Relaxed crystal structures

Ba2TmInSe5 (Cmc21), relaxed in r2SCAN+rVV10:
{"group": "Cmc2_1", "cell": {"a": 4.24, "b": 18.745, "c": 13.305}, "sites": [["Ba", "4a", 0, 0.1178, 0], ["Ba", "4a", 0, 0.1334, 0.3689], ["Tm", "4a", 0, 0.2109, 0.6641], ["In", "4a", 0, 0.4477, 0.2446], ["Se", "4a", 0, 0.0516, 0.6305], ["Se", "4a", 0, 0.2911, 0.0269], ["Se", "4a", 0, 0.3118, 0.3107], ["Se", "4a", 0, 0.355, 0.6816], ["Se", "4a", 0, 0.495, 0.9159]]}

Ca2TmInSe5 (Cmc21), relaxed in r2SCAN+rVV10:
{"group": "Cmc2_1", "cell": {"a": 4.05, "b": 17.56, "c": 12.868}, "sites": [["Ca", "4a", 0, 0.1114, 0], ["Ca", "4a", 0, 0.137, 0.3614], ["Tm", "4a", 0, 0.2134, 0.6528], ["In", "4a", 0, 0.4565, 0.2311], ["Se", "4a", 0, 0.0514, 0.6092], ["Se", "4a", 0, 0.2827, 0.0031], ["Se", "4a", 0, 0.3104, 0.3042], ["Se", "4a", 0, 0.3679, 0.6749], ["Se", "4a", 0, 0.4922, 0.9119]]}

Ca8Tm4CuIn4Se20 (P1), no spin, relaxed in r2SCAN+rVV10:
{"group": "P1", "cell": {"a": 8.189, "b": 8.905, "c": 13.204, "alpha": 88.26, "beta": 90.07, "gamma": 76.78}, "sites": [["Ca", "1a", 0.9468, 0.2128, 0.988], ["Ca", "1a", 0.444, 0.2183, 0.0055], ["Ca", "1a", 0.0494, 0.794, 0.5313], ["Ca", "1a", 0.5451, 0.7932, 0.5303], ["Ca", "1a", 0.9253, 0.2715, 0.4144], ["Ca", "1a", 0.4254, 0.2833, 0.3924], ["Ca", "1a", 0.0671, 0.7204, 0.8822], ["Ca", "1a", 0.5672, 0.7193, 0.8826], ["Tm", "1a", 0.8882, 0.4314, 0.6766], ["Tm", "1a", 0.3882, 0.4292, 0.6753], ["Tm", "1a", 0.1144, 0.581, 0.1669], ["Tm", "1a", 0.5891, 0.5787, 0.1681], ["In", "1a", 0.7684, 0.9214, 0.2453], ["In", "1a", 0.2628, 0.9318, 0.2467], ["In", "1a", 0.2315, 0.0746, 0.745], ["In", "1a", 0.7244, 0.0732, 0.7455], ["Se", "1a", 0.9672, 0.1114, 0.6284], ["Se", "1a", 0.4694, 0.1126, 0.6232], ["Se", "1a", 0.0233, 0.9029, 0.1249], ["Se", "1a", 0.5203, 0.8997, 0.1275], ["Se", "1a", 0.8577, 0.5536, 0.0239], ["Se", "1a", 0.3569, 0.5616, 0.0163], ["Se", "1a", 0.1332, 0.4506, 0.5288], ["Se", "1a", 0.6326, 0.4501, 0.5285], ["Se", "1a", 0.8494, 0.5936, 0.3067], ["Se", "1a", 0.3417, 0.6178, 0.3153], ["Se", "1a", 0.151, 0.3775, 0.8219], ["Se", "1a", 0.6528, 0.3752, 0.8221], ["Se", "1a", 0.8101, 0.7418, 0.698], ["Se", "1a", 0.3115, 0.7406, 0.6976], ["Se", "1a", 0.196, 0.2591, 0.1849], ["Se", "1a", 0.6698, 0.2567, 0.1898], ["Se", "1a", 0.7528, 0.9755, 0.9284], ["Se", "1a", 0.2556, 0.9776, 0.9283], ["Se", "1a", 0.2432, 0.0166, 0.43], ["Se", "1a", 0.7439, 0.0031, 0.4299], ["Cu", "1a", 0.9054, 0.3675, 0.19]]}

Ca2TmGaSe5 (Cmc21), relaxed in r2SCAN+rVV10:
{"group": "Cmc2_1", "cell": {"a": 3.953, "b": 17.992, "c": 12.391}, "sites": [["Ca", "4a", 0, 0.1169, 0], ["Ca", "4a", 0, 0.125, 0.355], ["Tm", "4a", 0, 0.2067, 0.6531], ["Ga", "4a", 0, 0.4436, 0.246], ["Se", "4a", 0, 0.0439, 0.6325], ["Se", "4a", 0, 0.2925, -0.001], ["Se", "4a", 0, 0.3154, 0.315], ["Se", "4a", 0, 0.3575, 0.6738], ["Se", "4a", 0, 0.4962, 0.9125]]}

Ca8Tm4CuGa4Se20 (P1), no spin, relaxed in r2SCAN+rVV10:
{"group": "P1", "cell": {"a": 8.089, "b": 9.171, "c": 12.376, "alpha": 89.57, "beta": 90.01, "gamma": 77.27}, "sites": [["Ca", "1a", 0.944, 0.224, 0.988], ["Ca", "1a", 0.4383, 0.2437, -0.0078], ["Ca", "1a", 0.0575, 0.7715, 0.5008], ["Ca", "1a", 0.5561, 0.77, 0.5007], ["Ca", "1a", 0.9385, 0.2373, 0.3813], ["Ca", "1a", 0.4352, 0.2584, 0.3652], ["Ca", "1a", 0.0612, 0.7554, 0.851], ["Ca", "1a", 0.5603, 0.7553, 0.8511], ["Tm", "1a", 0.8944, 0.4206, 0.6565], ["Tm", "1a", 0.3945, 0.419, 0.656], ["Tm", "1a", 0.1113, 0.6127, 0.1523], ["Tm", "1a", 0.5815, 0.6128, 0.1523], ["Ga", "1a", 0.7738, 0.8989, 0.2384], ["Ga", "1a", 0.2744, 0.9056, 0.2441], ["Ga", "1a", 0.2209, 0.1185, 0.7393], ["Ga", "1a", 0.7194, 0.1169, 0.7411], ["Se", "1a", 0.9746, 0.0959, 0.6315], ["Se", "1a", 0.4765, 0.0962, 0.6313], ["Se", "1a", 0.0193, 0.9304, 0.1344], ["Se", "1a", 0.5146, 0.9306, 0.1326], ["Se", "1a", 0.8523, 0.5889, 1.0057], ["Se", "1a", 0.3509, 0.5943, 0.9943], ["Se", "1a", 0.1426, 0.4251, 0.5022], ["Se", "1a", 0.6437, 0.4238, 0.5021], ["Se", "1a", 0.8409, 0.6345, 0.3095], ["Se", "1a", 0.3389, 0.6423, 0.3166], ["Se", "1a", 0.1545, 0.3768, 0.8158], ["Se", "1a", 0.6564, 0.3753, 0.8163], ["Se", "1a", 0.8186, 0.7231, 0.6739], ["Se", "1a", 0.319, 0.7225, 0.6732], ["Se", "1a", 0.1822, 0.2967, 0.175], ["Se", "1a", 0.6689, 0.2963, 0.1752], ["Se", "1a", 0.7498, 0.9948, 0.9101], ["Se", "1a", 0.2517, 0.9975, 0.9083], ["Se", "1a", 0.2518, 0.0124, 0.4163], ["Se", "1a", 0.7443, 0.003, 0.4127], ["Cu", "1a", 0.8941, 0.4218, 0.1786]]}

Sr2TmGaSe5 (Cmc21), relaxed in r2SCAN+rVV10:
{"group": "Cmc2_1", "cell": {"a": 4.054, "b": 18.336, "c": 12.744}, "sites": [["Sr", "4a", 0, 0.1185, 0], ["Sr", "4a", 0, 0.1265, 0.3594], ["Tm", "4a", 0, 0.2069, 0.6576], ["Ga", "4a", 0, 0.4421, 0.252], ["Se", "4a", 0, 0.0454, 0.6427], ["Se", "4a", 0, 0.2937, 0.0104], ["Se", "4a", 0, 0.3144, 0.3137], ["Se", "4a", 0, 0.3543, 0.6774], ["Se", "4a", 0, 0.4979, 0.9143]]}

Ba2TmGaSe5 (Cmc21), relaxed in r2SCAN+rVV10:
{"group": "Cmc2_1", "cell": {"a": 4.158, "b": 18.727, "c": 13.266}, "sites": [["Ba", "4a", 0, 0.121, 0], ["Ba", "4a", 0, 0.1289, 0.3612], ["Tm", "4a", 0, 0.2045, 0.6608], ["Ga", "4a", 0, 0.4414, 0.2588], ["Se", "4a", 0, 0.0453, 0.6549], ["Se", "4a", 0, 0.2972, 0.0222], ["Se", "4a", 0, 0.3145, 0.3101], ["Se", "4a", 0, 0.3485, 0.6788], ["Se", "4a", 0, 0.4986, 0.9143]]}

Ra2TmInSe5 (Cmc21), relaxed in r2SCAN+rVV10:
{"group": "Cmc2_1", "cell": {"a": 4.291, "b": 19.124, "c": 13.567}, "sites": [["Ra", "4a", 0, 0.1192, 0], ["Ra", "4a", 0, 0.1336, 0.3696], ["Tm", "4a", 0, 0.2096, 0.6649], ["In", "4a", 0, 0.4454, 0.2465], ["Se", "4a", 0, 0.0521, 0.6353], ["Se", "4a", 0, 0.2931, 0.0318], ["Se", "4a", 0, 0.3122, 0.3087], ["Se", "4a", 0, 0.3507, 0.6819], ["Se", "4a", 0, 0.4962, 0.9135]]}

Sr2TmInSe5 (Cmc21), relaxed in r2SCAN+rVV10:
{"group": "Cmc2_1", "cell": {"a": 4.141, "b": 18.151, "c": 12.975}, "sites": [["Sr", "4a", 0, 0.1152, 0], ["Sr", "4a", 0, 0.1339, 0.366], ["Tm", "4a", 0, 0.2124, 0.6605], ["In", "4a", 0, 0.4519, 0.239], ["Se", "4a", 0, 0.0513, 0.6204], ["Se", "4a", 0, 0.2876, 0.0161], ["Se", "4a", 0, 0.3116, 0.3114], ["Se", "4a", 0, 0.3619, 0.6797], ["Se", "4a", 0, 0.4935, 0.9163]]}

Ba2TmGaSe5 (Cmc21), relaxed in r2SCAN:
{"group": "Cmc2_1", "cell": {"a": 4.175, "b": 18.933, "c": 13.37}, "sites": [["Ba", "4a", 0, 0.1214, 0], ["Ba", "4a", 0, 0.1284, 0.3607], ["Tm", "4a", 0, 0.2047, 0.6596], ["Ga", "4a", 0, 0.44, 0.2581], ["Se", "4a", 0, 0.0469, 0.6551], ["Se", "4a", 0, 0.297, 0.0214], ["Se", "4a", 0, 0.3145, 0.3083], ["Se", "4a", 0, 0.3474, 0.6784], ["Se", "4a", 0, 0.4996, 0.9118]]}
